Relaxed structures: amorphous Ni62P25B13

A learned potential made each cell by melting and quenching, and DFT then relaxed it at 0 K.

A cell of the glass, with its volume free (13 B, 62 Ni and 25 P atoms), relaxed in r2SCAN:
100
Lattice="10.228 0 0 0 10.228 0 0 0 10.228" pbc="T T T"
Ni 4.448 1.767 0.191
P 3.123 3.586 0.344
Ni 8.647 3.258 0.369
Ni 8.896 0.009 0.54
Ni 5.869 7.874 0.52
Ni 0.979 3.945 0.725
Ni 4.732 5.395 0.731
P 0.001 1.75 0.828
P 3.613 7.308 0.834
Ni 1.265 9.818 0.839
P 6.556 2.344 0.945
Ni 6.444 0.086 1.304
Ni 7.124 5.116 1.271
Ni 3.92 9.615 1.257
Ni 9.678 8.321 1.808
Ni 1.884 1.959 1.863
Ni 9.545 5.293 1.857
P 8.112 6.845 2.159
P 3.917 1.541 2.349
B 5.483 8.819 2.252
Ni 3.272 4.096 2.46
Ni 9.978 3.041 2.704
P 5.524 4.588 2.688
Ni 2.573 6.671 2.66
P 1.456 8.535 2.672
Ni 7.223 3.055 2.801
P 8.374 10.012 2.768
P 1.232 4.909 2.854
Ni 5.923 6.863 2.854
Ni 2.446 0.142 3.354
Ni 5.161 0.195 3.499
Ni 0.285 6.918 3.685
P 0.797 1.527 3.889
Ni 4.965 2.78 3.856
Ni 7.807 5.362 3.86
Ni 8.187 8.094 3.865
B 6.047 8.577 3.867
B 8.721 3.576 4.082
Ni 0.039 9.635 4.09
B 6.571 1.528 4.245
Ni 8.707 1.5 4.216
P 4.066 6.974 4.227
Ni 10.178 4.693 4.639
Ni 2.606 5.191 4.732
Ni 5.288 5.227 4.806
Ni 2.265 8.376 4.806
Ni 7.098 9.915 4.959
Ni 7.053 3.337 5.158
P 3.314 3.15 5.293
Ni 4.685 8.851 5.347
P 3.212 0.111 5.405
Ni 1.222 2.857 5.598
Ni 6.565 7.395 5.574
Ni 5.183 1.36 5.867
B 7.464 1.456 5.941
Ni 8.991 6.649 5.856
B 5.173 3.516 6.013
P 7.26 5.369 5.999
P 0.278 8.678 6.103
Ni 1.199 6.678 6.221
Ni 3.816 6.729 6.45
P 8.207 8.586 6.438
Ni 9.263 0.336 6.491
Ni 9.097 2.902 6.537
B 3.914 4.587 6.52
P 10.122 4.978 6.809
Ni 2.912 1.536 7.022
Ni 2.008 4.579 7.291
P 5.196 8.363 7.349
P 0.748 1.751 7.392
Ni 6.531 2.757 7.365
Ni 3.087 9.086 7.365
Ni 6.842 10.037 7.421
Ni 5.641 5.135 7.467
B 8.059 1.481 7.623
B 1.277 8.04 7.687
Ni 8.138 5.08 8.022
B 3.638 5.417 8.038
B 2.368 6.703 7.985
P 4.936 1.493 8.13
Ni 7.081 7.645 8.239
Ni 0.895 9.915 8.309
B 8.187 3.061 8.616
Ni 3.956 3.445 8.559
Ni 10.213 3.835 8.655
Ni 0.367 6.329 8.704
Ni 4.493 7.003 8.895
Ni 9.531 1.527 8.953
Ni 5.005 9.751 9.125
Ni 7.036 1.293 9.355
Ni 1.785 1.963 9.459
Ni 6.392 3.744 9.532
P 6.497 5.908 9.521
Ni 2.219 8.082 9.539
P 2.857 10.225 9.503
Ni 2.573 5.554 9.726
P 7.241 9.316 9.687
P 10.193 8.388 9.83
B 9.794 5.129 10.125
Ni 8.583 6.799 10.191

A cell of the glass, with its volume free (13 B, 62 Ni and 25 P atoms), relaxed in r2SCAN:
100
Lattice="10.299 0 0 0 10.299 0 0 0 10.299" pbc="T T T"
Ni 0.172 4.931 0.156
Ni 2.477 5.989 0.206
B 7.571 3.289 0.32
Ni 6.384 4.979 0.493
B 9.258 3.29 0.603
Ni 10.112 9.914 0.562
Ni 4.477 0.335 0.939
Ni 5.999 2.288 1.145
P 4.471 5.951 1.055
Ni 7.914 8.915 1.13
B 3.907 2.417 1.151
Ni 9.562 6.963 1.297
Ni 4.13 8.093 1.267
Ni 1.981 1.206 1.387
Ni 1.453 8.056 1.508
P 7.416 6.689 1.62
P 6.656 0.328 1.849
Ni 2.422 3.811 1.752
Ni 8.348 4.672 1.872
Ni 8.251 2.148 2.041
P 1.141 5.767 2.013
P 2.875 9.661 2.089
Ni 0.097 3.484 2.245
Ni 4.805 4.113 2.289
P 9.747 8.845 2.541
P 6.784 3.516 2.918
Ni 3.146 6.244 2.887
Ni 5.626 6.448 2.961
P 1.342 2.064 3.24
Ni 3.584 2.091 3.203
Ni 1.071 10.102 3.264
Ni 8.223 0.014 3.354
Ni 0.225 7.023 3.64
P 4.436 8.143 3.679
P 9.765 4.936 3.757
Ni 8.066 6.335 3.787
Ni 5.885 9.906 3.838
P 3.307 4.211 3.864
Ni 3.432 10.052 4.145
P 8.683 1.876 4.332
Ni 5.339 3.458 4.69
Ni 0.119 3.093 4.796
Ni 9.608 9.09 4.837
P 4.889 1.214 4.938
Ni 7.89 3.951 4.922
Ni 6.254 7.761 4.943
P 6.314 5.576 4.989
B 7.47 9.465 5.018
Ni 1.901 1.444 5.215
B 9.415 7.201 5.315
Ni 4.152 5.593 5.41
P 1.613 9.575 5.371
Ni 3.095 7.915 5.458
Ni 2.203 4.143 5.7
Ni 0.018 5.498 5.843
Ni 7.938 6.393 6.305
P 2.121 6.194 6.404
Ni 0.753 7.861 6.354
Ni 5.918 9.817 6.433
Ni 8.84 2.241 6.52
B 4.18 3.715 6.493
B 7.333 8.351 6.531
Ni 3.522 0.27 6.589
B 9.14 8.177 6.819
Ni 8.362 10.05 6.783
P 0.653 1.779 6.905
Ni 5.282 2.06 6.931
Ni 6.01 4.492 6.904
P 8.712 4.426 7.11
Ni 5.755 7.151 7.316
P 4.209 8.64 7.262
Ni 2.731 2.597 7.391
Ni 0.496 3.814 7.656
Ni 3.43 5.075 7.849
P 7.342 1.442 7.881
B 3.983 1.349 8.251
Ni 1.132 6.252 8.399
Ni 7.856 7.976 8.446
Ni 9.786 0.793 8.54
Ni 7.619 5.463 8.678
Ni 10.195 8.509 8.682
P 5.414 5.477 8.787
Ni 5.622 0.439 8.87
Ni 8.697 3.092 8.955
Ni 3.981 7.377 9.047
Ni 3.318 9.788 9.031
Ni 6.244 3.079 9.067
P 1.987 4.083 9.285
P 9.405 6.55 9.402
B 8.637 9.535 9.493
P 1.329 0.449 9.591
P 1.907 8.045 9.596
Ni 2.85 2.008 9.696
B 6.842 9.267 9.682
B 4.777 1.997 9.879
B 5.078 9.057 9.947
Ni 7.763 0.898 10.121
Ni 0.551 2.541 10.097
Ni 4.115 4.046 10.115
Ni 6.169 7.394 10.217

A cell of the glass, with its volume free (13 B, 62 Ni and 25 P atoms), relaxed in r2SCAN:
100
Lattice="10.261 0 0 0 10.261 0 0 0 10.261" pbc="T T T"
P 4.653 1.112 0.018
Ni 0.438 5.16 0.118
Ni 1.901 9.062 0.095
Ni 2.109 3.067 0.232
P 8.577 1.563 0.315
B 1.599 6.939 0.512
B 5.219 7.096 0.519
B 3.638 7.984 0.571
Ni 4.561 3.529 0.718
Ni 8.558 6.276 0.661
Ni 8.282 3.772 0.806
Ni 6.255 5.457 0.918
Ni 3.448 5.936 0.895
P 8.856 8.472 0.881
P 1.856 0.928 0.983
Ni 7.367 10.116 1.001
Ni 0.067 2.172 1.716
Ni 6.878 7.811 1.675
Ni 3.687 9.941 1.674
Ni 5.52 1.484 1.888
P 6.386 3.455 1.947
P 2.966 4.038 2.08
P 9.615 4.922 2.144
Ni 2.245 7.839 2.129
Ni 7.967 1.759 2.488
Ni 4.693 7.553 2.472
P 5.764 9.64 2.462
Ni 1.417 5.563 2.647
Ni 2.512 2.024 2.763
Ni 8.959 9.447 2.823
Ni 1.149 10.174 2.774
Ni 8.866 6.921 3.134
B 9.687 1.037 3.198
Ni 7.62 4.816 3.245
Ni 4.815 4.979 3.158
P 0.423 8.127 3.284
P 6.551 6.701 3.584
P 3.176 6.613 3.709
Ni 9.495 3.288 3.789
Ni 6.204 2.746 4.009
P 1.431 3.633 3.98
B 2.549 0.554 4.129
Ni 4.716 0.556 4.051
Ni 3.215 8.849 4.152
Ni 6.789 9.064 4.37
B 8.722 8.421 4.508
Ni 0.728 1.519 4.648
Ni 8.525 0.596 4.791
B 6.542 0.968 4.951
P 4.647 3.795 5.029
Ni 1.377 6.993 4.964
Ni 4.959 7.017 5.089
Ni 0.859 9.359 5.119
Ni 2.924 2.497 5.204
Ni 2.845 5.032 5.186
P 8.603 4.655 5.338
Ni 6.393 5.018 5.44
B 5.382 10.093 5.847
Ni 3.133 0.165 5.954
Ni 7.64 2.717 5.959
Ni 0.427 3.769 6.02
B 9.604 8.047 5.96
B 2.462 8.509 6
B 4.266 8.755 6.007
B 8.083 8.933 5.999
Ni 5.217 2 6.239
P 9.537 1.802 6.314
Ni 9.698 6.062 6.564
Ni 6.23 8.335 6.767
Ni 7.149 0.362 6.862
P 1.577 5.694 6.862
Ni 9.594 9.986 6.933
P 5.651 6.229 7.137
Ni 3.504 7.181 7.122
Ni 0.959 7.918 7.222
P 3.194 1.827 7.286
Ni 1.101 1.416 7.377
Ni 7.83 4.718 7.554
Ni 8.54 7.894 7.75
P 6.588 2.816 7.886
Ni 2.208 3.804 7.864
Ni 4.761 10.147 7.882
Ni 8.715 2.407 8.478
P 0.711 9.653 8.575
Ni 4.544 2.62 8.693
Ni 5.738 4.731 8.746
P 6.914 9.192 8.681
P 9.15 5.999 8.779
Ni 2.22 6.248 8.945
P 3.52 8.579 8.882
P 0.42 3.375 9.042
Ni 2.792 0.734 9.167
Ni 6.573 6.999 9.195
Ni 6.62 1.089 9.284
P 3.663 4.649 9.321
Ni 8.878 9.867 9.342
B 7.512 5.125 9.622
Ni 0.376 1.289 9.722
Ni 0.048 7.656 9.653
Ni 5.357 9.042 10.184

A cell of the glass, with its volume free (13 B, 62 Ni and 25 P atoms), relaxed in r2SCAN:
100
Lattice="10.2233 0 0 0 10.2233 0 0 0 10.2233" pbc="T T T"
Ni 1.411 2.695 0.161
Ni 7.538 7.19 0.251
Ni 3.541 7.758 0.299
P 9.978 7.117 0.491
Ni 4.386 10.07 0.536
B 5.582 7.789 0.607
Ni 7.176 3.023 0.683
Ni 6.808 9.36 0.926
Ni 3.384 4.215 1.009
Ni 9.809 4.442 0.952
Ni 1.688 6.098 0.973
B 6.483 1.123 1.058
Ni 1.772 0.45 1.361
Ni 4.736 2.139 1.393
Ni 5.042 6.098 1.641
B 2.711 8.909 1.698
Ni 9.54 10.216 1.691
B 8.188 1.463 1.931
Ni 7.589 5.001 1.945
P 5.566 4.023 2.044
P 8.558 8.342 2.03
B 3.167 6.949 2.062
Ni 0.104 2.247 2.182
B 8.531 3.163 2.185
P 1.376 4.156 2.178
B 5.482 0.307 2.347
Ni 4.863 8.399 2.373
Ni 2.589 2.413 2.712
Ni 9.726 6.574 2.71
B 1.432 9.42 2.896
Ni 6.495 2.162 3.03
Ni 3.53 0.108 3.052
Ni 6.995 7.386 3.156
Ni 7.489 9.984 3.192
Ni 1.975 5.853 3.432
B 4.111 6.402 3.441
B 4.414 1.916 3.469
Ni 9.61 4.202 3.454
P 1.165 0.985 3.644
Ni 2.743 8.079 3.661
Ni 5.875 5.237 3.828
P 8.139 5.695 3.976
Ni 8.725 1.865 4.052
P 0.694 7.668 4.234
Ni 9.908 9.67 4.198
B 3.455 3.157 4.381
Ni 5.445 0.424 4.531
Ni 1.561 3.727 4.669
P 6.77 8.687 4.918
Ni 5.28 3.06 5.014
Ni 3.802 5.097 4.966
Ni 4.883 7.414 4.983
Ni 2.915 1.283 5.113
P 3.685 9.338 5.12
Ni 7.507 3.906 5.305
P 6.978 1.711 5.443
Ni 10.196 5.702 5.384
P 9.713 3.354 5.519
Ni 0.425 1.415 5.734
Ni 7.134 6.363 5.793
B 5.696 4.869 5.886
Ni 2.348 7.214 5.957
Ni 0.021 8.165 6.246
P 9.176 10.089 6.267
P 2.169 5.051 6.369
Ni 3.27 3.171 6.503
Ni 5.342 9.187 6.603
Ni 5.082 1.524 6.926
Ni 7.77 8.426 6.936
P 8.933 6.473 7.102
Ni 2.94 9.739 7.082
P 2.025 1.531 7.188
P 5.631 6.999 7.262
Ni 7.365 0.602 7.363
Ni 8.982 4.198 7.365
Ni 4.349 5.155 7.405
Ni 0.848 5.978 7.758
Ni 0.551 10.07 7.836
Ni 6.446 4.055 7.951
P 1.578 8.16 7.988
B 4.569 3.192 8.055
Ni 3.622 7.472 8.089
Ni 10.078 2.113 8.333
P 7.853 2.454 8.384
P 4.577 0.051 8.498
Ni 2.464 4.09 8.604
Ni 9.618 7.989 8.669
Ni 5.789 8.555 8.98
P 0.308 4.122 9.079
P 7.845 9.212 9.074
Ni 2.511 0.686 9.2
Ni 9.087 5.729 9.245
Ni 5.733 1.868 9.266
Ni 5.444 6.213 9.391
P 3.327 5.779 9.625
P 3.582 2.492 9.824
P 7.163 5.013 9.881
P 0.276 0.669 10.004
Ni 8.16 0.97 9.982
Ni 1.228 8.75 10.196

A cell of the glass, with its volume free (13 B, 62 Ni and 25 P atoms), relaxed in r2SCAN:
100
Lattice="10.258 0 0 0 10.258 0 0 0 10.258" pbc="T T T"
Ni 7.254 0.818 0.259
Ni 0.121 3.157 0.271
B 1.351 9.312 0.303
Ni 5.006 5.682 0.361
P 3.114 1.892 0.496
B 6.451 2.558 0.842
P 9.552 1.13 0.886
P 8.948 4.592 0.877
Ni 4.58 3.315 1.247
Ni 0.988 5.41 1.277
P 3.908 8.937 1.417
P 3.14 6.117 1.516
Ni 8.079 8.518 1.548
Ni 2.429 0.195 1.671
Ni 8.329 2.664 1.714
Ni 6.774 4.48 1.685
P 6.54 6.707 1.676
Ni 1.888 7.91 1.666
P 10.056 7.565 1.876
Ni 0.126 9.751 2.142
P 6.552 0.197 2.244
Ni 8.536 6.076 2.385
Ni 5.711 8.507 2.507
Ni 0.246 2.018 2.651
Ni 2.739 2.415 2.711
Ni 6.225 2.227 2.918
Ni 4.895 5.751 2.855
P 1.093 4.016 3.141
Ni 4.425 0.274 3.235
Ni 8.399 0.65 3.362
P 4.533 3.563 3.366
Ni 3.574 7.735 3.431
Ni 0.484 6.208 3.54
B 7.384 9.123 3.569
P 1.595 0.626 3.679
Ni 9.189 4.039 3.801
Ni 9.099 8.206 3.872
Ni 6.862 6.897 4.037
Ni 6.554 4.291 4.27
B 2.807 3.536 4.397
Ni 1.181 8.892 4.356
P 7.785 2.482 4.467
P 8.773 6.012 4.698
B 4.933 7.016 4.765
Ni 1.18 2.45 4.908
P 2.157 7.023 4.866
Ni 4.165 4.962 5
Ni 5.886 8.977 4.955
B 7.946 9.714 5.14
Ni 1.678 4.947 5.245
Ni 5.252 2.391 5.252
P 4.499 0.335 5.414
Ni 8.911 1.271 5.806
Ni 0.135 7.148 5.817
Ni 3.594 8.49 5.752
P 9.724 9.322 5.86
Ni 2.267 0.428 5.966
B 6.366 7.352 5.972
B 5.564 4.245 6.228
Ni 7.194 5.528 6.217
Ni 3.173 3.118 6.375
Ni 6.53 0.5 6.544
Ni 9.602 4.955 6.474
B 7.222 8.844 6.579
Ni 7.215 2.997 6.687
B 3.156 5.088 6.747
Ni 4.848 6.323 6.758
P 1.283 2.143 7.103
Ni 2.37 6.902 7.172
B 5.059 2.856 7.335
Ni 4.207 1.045 7.482
Ni 1.416 4.473 7.635
Ni 0.009 0.414 7.668
P 2.632 9.235 7.657
Ni 9.527 8.286 7.845
Ni 9.663 2.907 7.941
P 0.377 6.389 7.857
Ni 6.961 7.265 7.892
Ni 4.794 8.807 7.935
P 8.176 1.31 7.99
P 8.148 4.659 8.005
Ni 5.868 4.526 8.251
Ni 7.459 9.569 8.479
Ni 3.469 5.223 8.72
Ni 2.681 2.689 8.809
P 4.999 6.789 8.819
B 1.071 9.34 8.812
P 5.585 0.178 9.143
Ni 5.14 2.298 9.368
Ni 7.669 3.06 9.449
P 8.279 7.807 9.626
Ni 3.476 10.144 9.718
P 1.729 4.407 9.766
Ni 0.644 7.505 9.769
Ni 1.172 0.956 9.879
Ni 7.512 5.682 9.861
Ni 3.33 7.537 9.995
Ni 9.538 9.619 9.953
B 5.928 3.98 10.162
Ni 5.959 8.245 10.22

A cell of the glass, with its volume free (13 B, 62 Ni and 25 P atoms), relaxed in r2SCAN:
100
Lattice="10.2187 0 0 0 10.2187 0 0 0 10.2187" pbc="T T T"
P 1.804 8.397 0.087
Ni 3.826 7.274 0.185
P 7.86 8.946 0.242
P 5.024 2.825 0.29
P 10.185 1.251 0.448
Ni 9.535 3.326 0.493
Ni 7.932 1.113 0.681
Ni 1.741 2.416 0.967
P 3.234 0.848 1.08
Ni 3.292 4.715 1.121
Ni 5.461 0.751 1.303
P 7.416 5.993 1.28
Ni 9.733 5.789 1.354
P 1.123 4.309 1.741
Ni 6.076 4.276 1.749
B 7.945 3.05 1.827
Ni 1.281 10.193 1.791
Ni 6.854 8.063 1.916
P 4.696 8.255 2.047
B 3.623 6.476 2.083
Ni 2.272 7.929 2.242
Ni 8.91 9.65 2.217
Ni 4.002 2.619 2.32
Ni 9.668 1.811 2.494
P 7.154 1.306 2.627
B 7.719 4.514 2.864
Ni 3.601 9.989 2.946
P 0.362 7.01 2.987
P 4.381 4.906 3.051
Ni 9.683 4.098 3.216
Ni 8.312 6.466 3.314
Ni 2.144 5.519 3.356
B 7.942 8.52 3.424
Ni 1.657 2.936 3.535
B 10.165 0.266 3.654
Ni 4.344 7.076 3.896
P 1.601 9.489 3.903
Ni 5.551 1.415 4.102
P 3.303 1.493 4.24
Ni 7.788 2.797 4.175
Ni 6.25 4.848 4.249
Ni 7.854 0.167 4.297
B 10.211 2.019 4.438
Ni 9.624 8.499 4.423
B 8.34 4.795 4.565
Ni 4.083 3.506 4.746
Ni 1.927 7.54 4.774
Ni 6.732 8.081 4.852
Ni 10.077 6.029 5.009
B 6.006 3.144 5.246
P 1.415 4.395 5.191
B 8.844 1.687 5.566
P 6.036 10.026 5.613
Ni 0.182 0.444 5.702
Ni 9.589 3.647 5.771
Ni 3.229 5.668 5.841
P 5.384 6.559 5.755
Ni 1.995 2.189 5.913
Ni 2.537 9.734 5.86
Ni 7.577 5.888 5.995
Ni 4.352 1.348 6.254
Ni 6.967 1.803 6.272
Ni 4.56 8.516 6.324
P 8.779 7.591 6.351
B 1.383 6.377 6.45
Ni 8.254 9.688 6.537
Ni 5.434 4.545 6.636
B 2.663 7.68 6.676
Ni 0.626 8.347 6.814
P 3.631 3.385 7.064
Ni 1.669 4.359 7.398
Ni 6.66 7.786 7.403
Ni 9.18 1.85 7.489
Ni 9.888 5.906 7.508
P 2.72 0.807 7.645
Ni 7.721 3.82 7.63
Ni 6.005 0.095 7.775
Ni 4.354 6.651 7.924
P 10.156 10.116 7.978
Ni 5.422 2.622 8.232
P 6.737 5.7 8.15
B 7.301 1.882 8.295
Ni 2.95 8.878 8.313
P 9.786 3.786 8.418
Ni 1.829 6.765 8.413
Ni 8.845 7.984 8.556
Ni 8.112 0.116 8.84
P 5.063 8.641 8.827
P 3.156 5.318 9.249
Ni 4.249 0.631 9.334
Ni 3.199 3.123 9.255
Ni 1.73 0.44 9.546
Ni 5.264 4.863 9.521
B 6.289 1.219 9.62
Ni 8.388 5.396 9.551
P 0.027 6.839 9.728
Ni 1.096 4.761 9.789
Ni 6.481 7.202 9.824
Ni 7.147 3.208 10.01
Ni 9.994 9.352 10.152
